Relaxed crystal structures

CsOsCl6 (F-43m), relaxed in r2SCAN+rVV10:
{"group": "F-43m", "cell": {"a": 10.032}, "sites": [["Cs", "4c", 0.25, 0.25, 0.25], ["Os", "4a", 0, 0, 0], ["Cl", "24f", 0.2303, 0, 0]]}

ReN2Cl4 (I4/m), relaxed in r2SCAN+rVV10:
{"group": "I4/m", "cell": {"a": 7.68, "c": 4.998}, "sites": [["Re", "2a", 0, 0, 0], ["N", "4e", 0, 0, 0.3872], ["Cl", "8h", 0.2858, 0.0915, 0]]}

PdReCl6 (P-1), relaxed in r2SCAN+rVV10:
{"group": "P-1", "cell": {"a": 5.69, "b": 6.251, "c": 6.783, "alpha": 122.02, "beta": 114.33, "gamma": 89.61}, "sites": [["Re", "1a", 0, 0, 0], ["Pd", "1e", 0.5, 0.5, 0], ["Cl", "2i", 0.2605, 0.4131, 0.1726], ["Cl", "2i", 0.4096, -0.0925, 0.1756], ["Cl", "2i", 0.0222, 0.199, 0.4085]]}

HgReCl6 (R3), relaxed in HSE06:
{"group": "R3", "cell": {"a": 6.62, "c": 19.468}, "sites": [["Re", "3a", 0, 0, 0], ["Hg", "3a", 0, 0, 0.3331], ["Cl", "9b", 0.2849, -0.0093, 0.0703], ["Cl", "9b", -0.2939, -0.0087, -0.0703]]}

SnReCl8 (Immm), relaxed in r2SCAN+rVV10:
{"group": "Immm", "cell": {"a": 8.402, "b": 8.082, "c": 7.372}, "sites": [["Re", "2a", 0, 0, 0], ["Sn", "2c", 0, 0, 0.5], ["Cl", "8m", 0.1943, 0, 0.2343], ["Cl", "4g", 0, 0.2797, 0], ["Cl", "4h", 0, 0.2936, 0.5]]}

SnReCl8 (P2), relaxed in r2SCAN+rVV10:
{"group": "P2", "cell": {"a": 6.18, "b": 7.116, "c": 6.127, "beta": 108.55}, "sites": [["Re", "1a", 0, 0.15, 0], ["Sn", "1b", 0, -0.1573, 0.5], ["Cl", "2e", 0.2221, 0.125, -0.2512], ["Cl", "2e", -0.2327, -0.1003, -0.2383], ["Cl", "2e", 0.2402, 0.3647, 0.2221], ["Cl", "2e", -0.2669, -0.3621, 0.2654]]}

SnReCl6 (R3), relaxed in r2SCAN:
{"group": "R3", "cell": {"a": 6.772, "c": 17.373}, "sites": [["Re", "3a", 0, 0, 0], ["Sn", "3a", 0, 0, 0.3143], ["Cl", "9b", 0.2453, -0.073, 0.0798], ["Cl", "9b", -0.2433, 0.0698, -0.0758]]}

HgReCl6 (P312), relaxed in r2SCAN+rVV10:
{"group": "P312", "cell": {"a": 6.485, "c": 5.806}, "sites": [["Re", "1a", 0, 0, 0], ["Hg", "1c", "1/3", "2/3", 0], ["Cl", "6l", 0.297, 0.002, 0.2362]]}
